Relaxed structures: R-3m Ba2PCl(0001) on P63/mmc MoTe2(0001)

4 cells of Ba2PCl(0001) on 7 of MoTe2(0001), with [2-1-10] along [5-4-10]; the film is strained by +1.0% and +1.0% in the plane and −0.8% along its normal. The learned potential PET-MAD placed the film on the substrate, for up to three pairs of terminations. DFT then relaxed up to 6 Å on each side of the interface, with the rest of the substrate held and the rest of the film rigid, and the same atoms of each slab alone.

The interface (24 Ba, 12 Cl, 28 Mo, 12 P and 56 Te atoms), relaxed in r2SCAN+rVV10:
132
Lattice="-1.7729 9.2123 0 -7.0916 -6.1415 0 0 0 64" pbc="T T F"
Te -7.097 -2.047 7.415
Te -3.551 -2.047 7.415
Te -5.324 1.024 7.415
Te -1.778 1.024 7.415
Te -7.097 4.094 7.415
Te -3.551 4.094 7.415
Te -1.778 7.165 7.415
Mo -7.099 -4.094 9.205
Mo -5.326 -1.023 9.205
Mo -1.78 -1.023 9.205
Mo -7.099 2.048 9.205
Mo -3.553 2.048 9.205
Mo -5.326 5.119 9.205
Mo -1.78 5.119 9.205
Te -7.098 -2.047 10.999
Te -3.552 -2.047 10.999
Te -5.325 1.023 10.999
Te -1.779 1.023 10.999
Te -7.098 4.094 10.999
Te -3.552 4.094 10.999
Te -1.779 7.165 10.999
Te -7.092 -4.094 14.476
Te -5.319 -1.024 14.476
Te -1.773 -1.024 14.476
Te -7.092 2.047 14.476
Te -3.546 2.047 14.476
Te -5.319 5.118 14.476
Te -1.773 5.118 14.476
Mo -7.092 -2.047 16.272
Mo -3.546 -2.047 16.272
Mo -5.319 1.024 16.272
Mo -1.773 1.024 16.272
Mo -7.092 4.094 16.272
Mo -3.546 4.094 16.272
Mo -1.773 7.165 16.272
Te -7.092 -4.094 18.067
Te -5.319 -1.024 18.067
Te -1.773 -1.024 18.067
Te -7.092 2.047 18.067
Te -3.546 2.047 18.067
Te -5.319 5.118 18.067
Te -1.773 5.118 18.067
Te -7.092 -2.047 21.596
Te -3.546 -2.047 21.596
Te -5.319 1.024 21.596
Te -1.773 1.024 21.596
Te -7.092 4.094 21.596
Te -3.546 4.094 21.596
Te -1.773 7.165 21.596
Mo -7.092 -4.094 23.392
Mo -5.319 -1.024 23.392
Mo -1.773 -1.024 23.392
Mo -7.092 2.047 23.392
Mo -3.546 2.047 23.392
Mo -5.319 5.118 23.392
Mo -1.773 5.118 23.392
Te -7.092 -2.047 25.187
Te -3.546 -2.047 25.187
Te -5.319 1.024 25.187
Te -1.773 1.024 25.187
Te -7.092 4.094 25.187
Te -3.546 4.094 25.187
Te -1.773 7.165 25.187
Te -1.755 -1.035 28.65
Te -3.526 2.024 28.646
Te -5.289 5.112 28.645
Te -1.732 5.114 28.644
Te -7.072 -4.095 28.651
Te -5.297 -1.028 28.663
Te -7.073 2.042 28.657
Mo -1.75 1.008 30.443
Mo -7.073 4.097 30.439
Mo -3.498 4.074 30.421
Mo -1.763 7.154 30.445
Mo -7.068 -2.056 30.456
Mo -3.52 -2.057 30.451
Mo -5.301 1.021 30.46
Te -7.077 -4.109 32.242
Te -5.294 -1.027 32.241
Te -3.509 2.044 32.234
Te -7.096 2.06 32.221
Te -5.257 5.085 32.203
Te -1.752 5.109 32.243
Te -1.755 -1.033 32.25
Cl -4.86 -3.304 35.125
Cl -5.601 1.238 35.149
Ba -6.516 -1.266 36.647
Ba -7.376 3.317 36.612
Ba -3.06 1.764 36.698
Ba -4.002 6.38 36.677
P -7.47 -3.864 38.339
P -8.391 0.755 38.314
P -3.889 -0.777 38.375
P -4.77 3.829 38.35
Ba -4.81 -3.349 40.006
Ba -1.231 -0.267 40.009
Ba -5.706 1.264 39.996
Ba -2.119 4.339 40.001
Cl -6.569 -1.294 42.016
Cl -3.024 1.777 42.016
Cl -7.456 3.313 42.016
Cl -3.91 6.383 42.016
Ba -7.456 -3.852 44.035
Ba -3.91 -0.782 44.035
Ba -8.342 0.754 44.035
Ba -4.797 3.825 44.035
P -4.797 -3.341 45.706
P -1.251 -0.27 45.706
P -5.683 1.265 45.706
P -2.137 4.336 45.706
Ba -6.569 -1.294 47.377
Ba -3.024 1.777 47.377
Ba -7.456 3.313 47.377
Ba -3.91 6.383 47.377
Cl -7.456 -3.852 49.397
Cl -3.91 -0.782 49.397
Cl -8.342 0.754 49.397
Cl -4.797 3.825 49.397
Ba -4.853 -3.355 51.484
Ba -1.202 -0.261 51.45
Ba -5.739 1.251 51.484
Ba -2.088 4.345 51.45
P -3.036 1.774 53.059
P -3.923 6.38 53.059
P -6.562 -1.294 53.186
P -7.449 3.312 53.186
Ba -3.79 -0.762 54.724
Ba -4.676 3.844 54.724
Ba -0.504 2.257 54.878
Ba -1.391 6.864 54.878
Cl -1.337 -0.289 56.569
Cl -2.223 4.317 56.569

The strained slab of R-3m Ba2PCl(0001) alone (24 Ba, 12 Cl and 12 P atoms), relaxed in r2SCAN+rVV10:
48
Lattice="-1.7729 9.2123 0 -7.0916 -6.1415 0 0 0 35.84" pbc="T T F"
Cl -4.702 -3.332 7.102
Cl -5.588 1.274 7.102
Ba -6.417 -1.273 8.762
Ba -7.303 3.333 8.762
Ba -3.126 1.749 8.924
Ba -4.012 6.355 8.924
P -7.452 -3.862 10.459
P -8.338 0.745 10.459
P -3.885 -0.786 10.592
P -4.771 3.82 10.592
Ba -4.827 -3.356 12.217
Ba -1.191 -0.269 12.174
Ba -5.713 1.25 12.217
Ba -2.077 4.337 12.174
Cl -6.555 -1.298 14.232
Cl -3.009 1.772 14.232
Cl -7.442 3.308 14.232
Cl -3.896 6.379 14.232
Ba -7.442 -3.857 16.252
Ba -3.896 -0.787 16.252
Ba -8.328 0.749 16.252
Ba -4.782 3.82 16.252
P -4.782 -3.346 17.923
P -1.236 -0.275 17.923
P -5.669 1.261 17.923
P -2.123 4.331 17.923
Ba -6.555 -1.298 19.594
Ba -3.009 1.772 19.594
Ba -7.442 3.308 19.594
Ba -3.896 6.379 19.594
Cl -7.442 -3.857 21.614
Cl -3.896 -0.787 21.614
Cl -8.328 0.749 21.614
Cl -4.782 3.82 21.614
Ba -4.838 -3.36 23.701
Ba -1.188 -0.266 23.667
Ba -5.725 1.246 23.701
Ba -2.074 4.34 23.667
P -3.022 1.769 25.276
P -3.908 6.375 25.276
P -6.548 -1.299 25.402
P -7.434 3.307 25.402
Ba -3.775 -0.767 26.941
Ba -4.662 3.84 26.941
Ba -0.49 2.252 27.095
Ba -1.377 6.859 27.095
Cl -1.322 -0.294 28.786
Cl -2.209 4.312 28.786
